Relaxed point defects in MgCu2Cs2I3Br3 (P21/m)

Each is one defect in a periodic cell, named by the atoms that it adds and removes. Nearby atoms may have rearranged, and its site needn't be the most stable one. Unless it was free, the lattice is the bulk crystal's, which may come from another functional.

Mg in place of one Cu atom (Br18Cs12Cu11I18Mg7, charge +1), relaxed in r2SCAN+rVV10:
66
Lattice="-8.0751 -6.3918 0.1258 8.0751 -12.7836 -0.1258 -1.4283 6.3918 14.2331" pbc="T T T"
Cu 7.141 -12.617 0.739
Cu -0.944 -16.158 0.866
Cu -0.952 -12.618 0.866
Cu -1.017 -3.343 0.861
I 5.008 -11.2 0.978
Cu -0.904 -9.84 0.985
I -3.083 -11.176 1.089
Cu -1.03 -6.115 1.14
I -3.143 -4.756 1.081
I 1.274 -11.238 1.173
I -6.84 -4.802 1.271
I 1.239 -4.712 1.251
Cs 3.326 -14.38 2.748
I -0.73 -14.384 2.83
Cs 3.437 -8.039 2.823
I -0.75 -1.614 2.832
I -0.653 -7.999 2.861
Cs -4.706 -7.939 2.903
Br 3.303 -11.183 4.9
Br 3.301 -4.802 4.885
Cs -0.779 -11.212 5.035
Br -4.775 -4.795 5.009
Cs -0.782 1.597 5.003
Cs -0.794 -4.786 5.081
Br 1.466 -14.379 6.036
Br 5.199 -7.994 6.022
Br 1.477 -1.604 6.013
Br -2.882 -7.993 6.135
Br 1.476 -7.993 6.052
Br -2.904 -1.598 6.111
Mg 3.329 -6.396 7.046
Mg 3.334 -9.588 7.055
Mg -4.744 -9.588 7.164
Mg -4.748 -6.397 7.16
Mg -4.756 -3.195 7.156
Mg -4.747 -0.002 7.168
Br 1.463 -11.187 8.079
Br 1.478 -4.794 8.083
Br -2.888 -11.183 8.17
Br -6.598 -4.799 8.199
Br -2.884 -4.793 8.156
Br -2.892 1.588 8.187
Cs -0.635 -14.268 9.128
Cs -0.655 -1.652 9.067
Cs -0.636 -8.028 9.21
Br 3.363 -7.994 9.207
Br -4.736 -7.989 9.325
Br -4.709 -1.602 9.327
Cs 3.336 -4.853 11.317
I -0.646 1.723 11.275
I -0.721 -11.203 11.416
Cs -4.643 -4.773 11.406
I -0.697 -4.801 11.358
Cs -4.865 1.615 11.436
I 5.374 -8.009 12.945
I -2.707 -7.989 13.079
I 1.604 -7.991 13.08
I 1.622 -1.722 13.128
I -6.434 -1.626 13.235
I -2.638 -1.539 13.191
Mg -0.386 0.017 13.312
Cu -0.52 -9.415 13.369
Cu -0.525 -6.573 13.355
Cu -0.566 -3.189 13.384
Cu -0.524 3.415 13.402
Cu -8.571 -0.194 13.504
